Relaxed structures: Pnma Cr3C2(001) on P42/mnm SnO2(100)

6 cells of Cr3C2(001) on 6 of SnO2(100), with [010] along [01-1]; the film is strained by +3.6% and −3.0% in the plane and +0.1% along its normal. The learned potential PET-MAD placed the film on the substrate, for up to three pairs of terminations. DFT then relaxed up to 6 Å on each side of the interface, with the rest of the substrate held and the rest of the film rigid, and the same atoms of each slab alone.

The interface (48 C, 72 Cr, 96 O and 48 Sn atoms), relaxed in r2SCAN+rVV10:
264
Lattice="3.2048 4.7519 0 -12.8193 9.5039 0 0 0 43.2" pbc="T T F"
O -0.001 1.725 6.611
O -6.41 6.477 6.611
O -3.206 6.477 6.611
O -0.001 6.477 6.611
O -9.615 11.229 6.611
O -6.41 11.229 6.611
Sn -1.603 2.321 7.646
Sn -8.013 7.073 7.646
Sn -4.808 7.073 7.646
Sn -1.603 7.073 7.646
Sn -11.218 11.825 7.646
Sn -8.013 11.825 7.646
O -3.205 3.425 8.505
O 0 3.425 8.505
O -9.614 8.177 8.505
O -6.41 8.177 8.505
O -3.205 8.177 8.505
O -9.614 12.929 8.505
O -4.809 5.725 9.163
O -1.604 5.725 9.163
O 1.601 5.725 9.163
O -11.218 10.477 9.163
O -8.013 10.477 9.163
O -4.809 10.477 9.163
Sn -0.001 0.005 10.047
Sn -6.411 4.757 10.047
Sn -3.206 4.757 10.047
Sn -0.001 4.757 10.047
Sn -9.616 9.509 10.047
Sn -6.411 9.509 10.047
O -4.809 3.822 10.955
O -1.604 3.822 10.955
O 1.601 3.822 10.955
O -11.218 8.574 10.955
O -8.013 8.574 10.955
O -4.809 8.574 10.955
O 0 1.451 11.507
O -6.41 6.203 11.507
O -3.205 6.203 11.507
O 0 6.203 11.507
O -9.614 10.955 11.507
O -6.41 10.955 11.507
Sn -1.602 2.376 12.419
Sn 1.602 2.376 12.419
Sn -8.012 7.128 12.419
Sn -4.807 7.128 12.419
Sn -1.602 7.128 12.419
Sn -8.012 11.88 12.419
O -3.205 3.299 13.343
O 0 3.3 13.343
O -9.614 8.052 13.343
O -6.41 8.052 13.343
O -3.205 8.052 13.343
O -9.614 12.803 13.343
O -4.807 5.676 13.872
O -1.602 5.676 13.872
O 1.602 5.676 13.872
O -11.217 10.427 13.872
O -8.012 10.427 13.872
O -4.807 10.427 13.872
Sn 0 0 14.795
Sn -6.41 4.752 14.795
Sn -3.205 4.752 14.795
Sn 0 4.752 14.795
Sn -9.614 9.504 14.795
Sn -6.41 9.504 14.795
O -4.807 3.828 15.719
O -1.602 3.828 15.719
O 1.602 3.828 15.719
O -11.217 8.58 15.719
O -8.012 8.58 15.719
O -4.807 8.58 15.719
O 0 1.452 16.248
O -6.41 6.204 16.248
O -3.205 6.204 16.248
O 0 6.204 16.248
O -9.614 10.956 16.248
O -6.41 10.956 16.248
Sn -1.602 2.376 17.171
Sn 1.602 2.376 17.171
Sn -8.012 7.128 17.171
Sn -4.807 7.128 17.171
Sn -1.602 7.128 17.171
Sn -8.012 11.88 17.171
O -3.205 3.299 18.095
O 0 3.3 18.095
O -9.614 8.052 18.095
O -6.41 8.052 18.095
O -3.205 8.052 18.095
O -9.614 12.803 18.095
O -4.807 5.676 18.624
O -1.602 5.676 18.624
O 1.602 5.676 18.624
O -11.217 10.427 18.624
O -8.012 10.427 18.624
O -4.807 10.427 18.624
Sn 0 0 19.547
Sn -6.41 4.752 19.547
Sn -3.205 4.752 19.547
Sn 0 4.752 19.547
Sn -9.614 9.504 19.547
Sn -6.41 9.504 19.547
O -4.802 3.841 20.474
O -1.585 3.859 20.492
O 1.603 3.854 20.504
O -11.218 8.597 20.508
O -8.025 8.586 20.506
O -4.815 8.596 20.477
O -6.44 6.233 20.934
O 0.015 1.485 21.012
O -3.191 6.216 20.959
O 0.038 6.241 20.985
O -9.62 10.984 20.984
O -6.431 10.962 20.982
Sn -1.574 2.433 21.93
Sn -8.036 7.055 21.931
Sn -4.829 7.111 21.869
Sn -1.584 7.138 21.896
Sn -8.011 11.848 21.934
Sn -11.201 11.89 21.93
O -3.223 7.949 22.835
O -3.179 3.281 22.896
O -6.459 7.927 22.882
O -9.591 12.79 22.883
O 0.058 3.273 23.001
O -9.616 7.942 22.957
O -4.897 5.528 23.147
O -1.566 5.554 23.218
O 1.657 5.701 23.345
O -4.847 10.195 23.269
O -8.042 10.313 23.323
O -11.155 10.376 23.354
Sn -3.279 4.921 24.185
Sn 0.019 4.916 24.319
Sn -6.405 9.378 24.309
Sn -3.209 9.379 24.334
Sn -12.771 9.547 24.255
Sn -9.575 9.466 24.369
O -1.675 7.735 24.99
O -4.734 8.006 25.146
O -7.577 6.674 25.602
O -10.155 11.949 25.622
O -1.707 3.722 25.663
O -7.463 11.822 25.708
Cr -1.405 7.353 26.578
Cr 2.754 4.089 26.701
Cr -7.409 8.177 26.722
Cr -5.815 10.726 26.715
Cr -2.942 4.848 26.767
Cr -6.492 5.721 26.849
Cr -10.58 8.573 26.834
Cr -11.449 11.37 26.839
Cr -0.467 4.881 26.906
Cr -4.791 8.124 26.905
Cr -8.937 11.295 26.916
Cr -2.091 2.547 27.043
C -4.819 4.507 27.212
C -0.451 1.267 27.252
C -3.096 6.769 27.291
C 1.016 3.704 27.394
C -7.445 10.017 27.429
C -9.033 7.695 27.607
C -6.099 7.284 28.115
C -4.481 9.656 28.172
C -10.336 10.406 28.191
C -8.738 12.778 28.231
C -1.798 4.075 28.317
C -0.215 6.443 28.259
Cr -4.542 6.078 28.429
Cr -2.921 8.409 28.414
Cr 1.401 5.308 28.52
Cr -0.267 2.815 28.564
Cr -8.768 9.313 28.598
Cr -7.194 11.545 28.675
Cr -12.188 9.918 28.795
Cr -3.686 3.663 28.878
Cr -2.073 6.006 28.878
Cr -7.884 6.804 28.941
Cr -6.29 9.189 28.875
Cr -10.617 12.345 28.942
C -5.364 4.901 29.971
C -3.774 7.289 29.988
C -1.151 1.772 30.085
C 0.478 4.134 30.09
C -9.707 8.139 30.192
C -8.105 10.507 30.174
Cr -1.566 3.902 30.326
Cr 0.021 6.254 30.309
Cr -5.818 7.053 30.283
Cr -4.204 9.422 30.275
Cr -10.158 10.238 30.309
Cr -8.528 12.637 30.324
Cr -3.707 5.473 30.849
Cr 0.564 2.293 30.875
Cr 2.174 4.698 30.875
Cr -2.103 7.848 30.859
Cr -7.96 8.633 30.878
Cr -6.326 11.009 30.881
C -3.256 3.333 31.15
C -5.884 8.863 31.129
C -1.662 5.724 31.164
C -7.486 6.484 31.154
C -11.823 9.695 31.174
C -10.206 12.054 31.174
Cr -1.55 2.077 32.278
Cr 0.052 4.453 32.278
Cr -5.823 5.245 32.278
Cr -4.221 7.621 32.278
Cr -10.096 8.413 32.278
Cr -8.494 10.789 32.278
Cr -2.366 4.463 32.669
Cr -0.764 6.839 32.669
Cr -6.639 7.631 32.669
Cr -5.037 10.007 32.669
Cr -10.912 10.798 32.669
Cr -9.31 13.175 32.669
C 0.311 2.508 32.89
C 1.914 4.884 32.89
C -3.962 5.676 32.89
C -2.359 8.052 32.89
C -8.235 8.844 32.89
C -6.633 11.22 32.89
C -2.74 2.961 34.012
C -1.138 5.337 34.012
C -7.013 6.129 34.012
C -5.411 8.505 34.012
C -11.286 9.297 34.012
C -9.684 11.673 34.012
Cr -0.044 0.993 34.234
Cr 1.558 3.369 34.234
Cr -4.318 4.161 34.234
Cr -2.715 6.537 34.234
Cr -8.591 7.329 34.234
Cr -6.988 9.705 34.234
Cr -0.841 3.362 34.498
Cr 0.762 5.738 34.498
Cr -5.114 6.53 34.498
Cr -3.511 8.906 34.498
Cr -9.387 9.698 34.498
Cr -7.785 12.074 34.498
C 0.948 2.042 35.782
C 2.55 4.418 35.782
C -3.325 5.21 35.782
C -1.723 7.586 35.782
C -7.598 8.378 35.782
C -5.996 10.754 35.782
Cr -2.943 3.092 36.014
Cr -1.34 5.468 36.014
Cr -7.216 6.26 36.014
Cr -5.613 8.636 36.014
Cr -11.489 9.428 36.014
Cr -9.886 11.804 36.014
Cr -0.867 1.618 36.42
Cr 0.736 3.994 36.42
Cr -5.14 4.786 36.42
Cr -3.538 7.162 36.42
Cr -9.413 7.954 36.42
Cr -7.811 10.33 36.42
C -1.158 3.583 36.568
C 0.444 5.959 36.568
C -5.431 6.751 36.568
C -3.829 9.127 36.568
C -9.704 9.919 36.568
C -8.102 12.295 36.568

The strained slab of Pnma Cr3C2(001) alone (48 C and 72 Cr atoms), relaxed in r2SCAN+rVV10:
120
Lattice="3.2048 4.7519 0 -12.8193 9.5039 0 0 0 23.04" pbc="T T F"
Cr -2.919 4.903 6.656
Cr -1.317 7.28 6.656
Cr -7.193 8.071 6.656
Cr -5.591 10.447 6.657
Cr -11.466 11.239 6.657
Cr -9.864 13.615 6.656
Cr -2.097 2.529 6.867
Cr -0.494 4.905 6.867
Cr -6.369 5.697 6.867
Cr -4.767 8.073 6.867
Cr -10.642 8.865 6.867
Cr -9.04 11.241 6.867
C -0.497 1.291 7.073
C 1.105 3.667 7.073
C -4.77 4.459 7.073
C -3.168 6.835 7.073
C -9.043 7.627 7.073
C -7.441 10.003 7.073
C -1.752 4.054 8.099
C -0.15 6.431 8.099
C -6.025 7.223 8.099
C -4.423 9.599 8.099
C -10.298 10.391 8.099
C -8.696 12.767 8.099
Cr -0.19 2.854 8.364
Cr 1.413 5.231 8.364
Cr -4.463 6.023 8.364
Cr -2.861 8.398 8.364
Cr -8.736 9.19 8.364
Cr -7.134 11.567 8.364
Cr -3.631 3.634 8.719
Cr -2.028 6.01 8.72
Cr -7.904 6.802 8.719
Cr -6.301 9.178 8.719
Cr -12.177 9.97 8.719
Cr -10.575 12.347 8.719
C -1.074 1.735 9.88
C 0.528 4.111 9.88
C -5.347 4.902 9.88
C -3.745 7.279 9.88
C -9.62 8.07 9.88
C -8.018 10.446 9.88
Cr -1.524 3.872 10.152
Cr 0.078 6.248 10.152
Cr -5.798 7.04 10.152
Cr -4.195 9.416 10.152
Cr -10.071 10.208 10.152
Cr -8.468 12.584 10.152
Cr 0.619 2.282 10.708
Cr 2.221 4.658 10.708
Cr -3.655 5.45 10.708
Cr -2.052 7.826 10.708
Cr -7.928 8.618 10.708
Cr -6.325 10.994 10.708
C -3.209 3.319 10.986
C -1.607 5.695 10.986
C -7.483 6.487 10.986
C -5.88 8.863 10.986
C -11.756 9.655 10.986
C -10.153 12.031 10.986
Cr -1.5 2.049 12.111
Cr 0.102 4.425 12.111
Cr -5.774 5.217 12.111
Cr -4.171 7.593 12.111
Cr -10.047 8.385 12.111
Cr -8.444 10.761 12.111
Cr -2.316 4.435 12.503
Cr -0.714 6.811 12.503
Cr -6.589 7.603 12.503
Cr -4.987 9.979 12.503
Cr -10.863 10.771 12.503
Cr -9.26 13.147 12.503
C 0.361 2.481 12.723
C 1.963 4.857 12.723
C -3.912 5.649 12.723
C -2.31 8.025 12.723
C -8.185 8.817 12.723
C -6.583 11.193 12.723
C -2.691 2.933 13.845
C -1.088 5.309 13.845
C -6.964 6.101 13.845
C -5.361 8.477 13.845
C -11.237 9.269 13.845
C -9.634 11.645 13.845
Cr 0.005 0.966 14.068
Cr 1.608 3.342 14.068
Cr -4.268 4.133 14.068
Cr -2.666 6.51 14.068
Cr -8.541 7.301 14.068
Cr -6.939 9.678 14.068
Cr -0.791 3.334 14.331
Cr 0.811 5.71 14.331
Cr -5.064 6.502 14.331
Cr -3.462 8.878 14.331
Cr -9.337 9.67 14.331
Cr -7.735 12.046 14.331
C 0.998 2.014 15.615
C 2.6 4.39 15.615
C -3.275 5.182 15.615
C -1.673 7.558 15.615
C -7.548 8.35 15.615
C -5.946 10.726 15.615
Cr -2.893 3.064 15.847
Cr -1.291 5.44 15.847
Cr -7.166 6.232 15.847
Cr -5.564 8.608 15.847
Cr -11.439 9.4 15.847
Cr -9.837 11.776 15.847
Cr -0.817 1.591 16.253
Cr 0.785 3.967 16.253
Cr -5.09 4.758 16.253
Cr -3.488 7.135 16.253
Cr -9.363 7.926 16.253
Cr -7.761 10.302 16.253
C -1.109 3.555 16.401
C 0.494 5.931 16.401
C -5.382 6.723 16.401
C -3.779 9.099 16.401
C -9.655 9.891 16.401
C -8.052 12.267 16.401
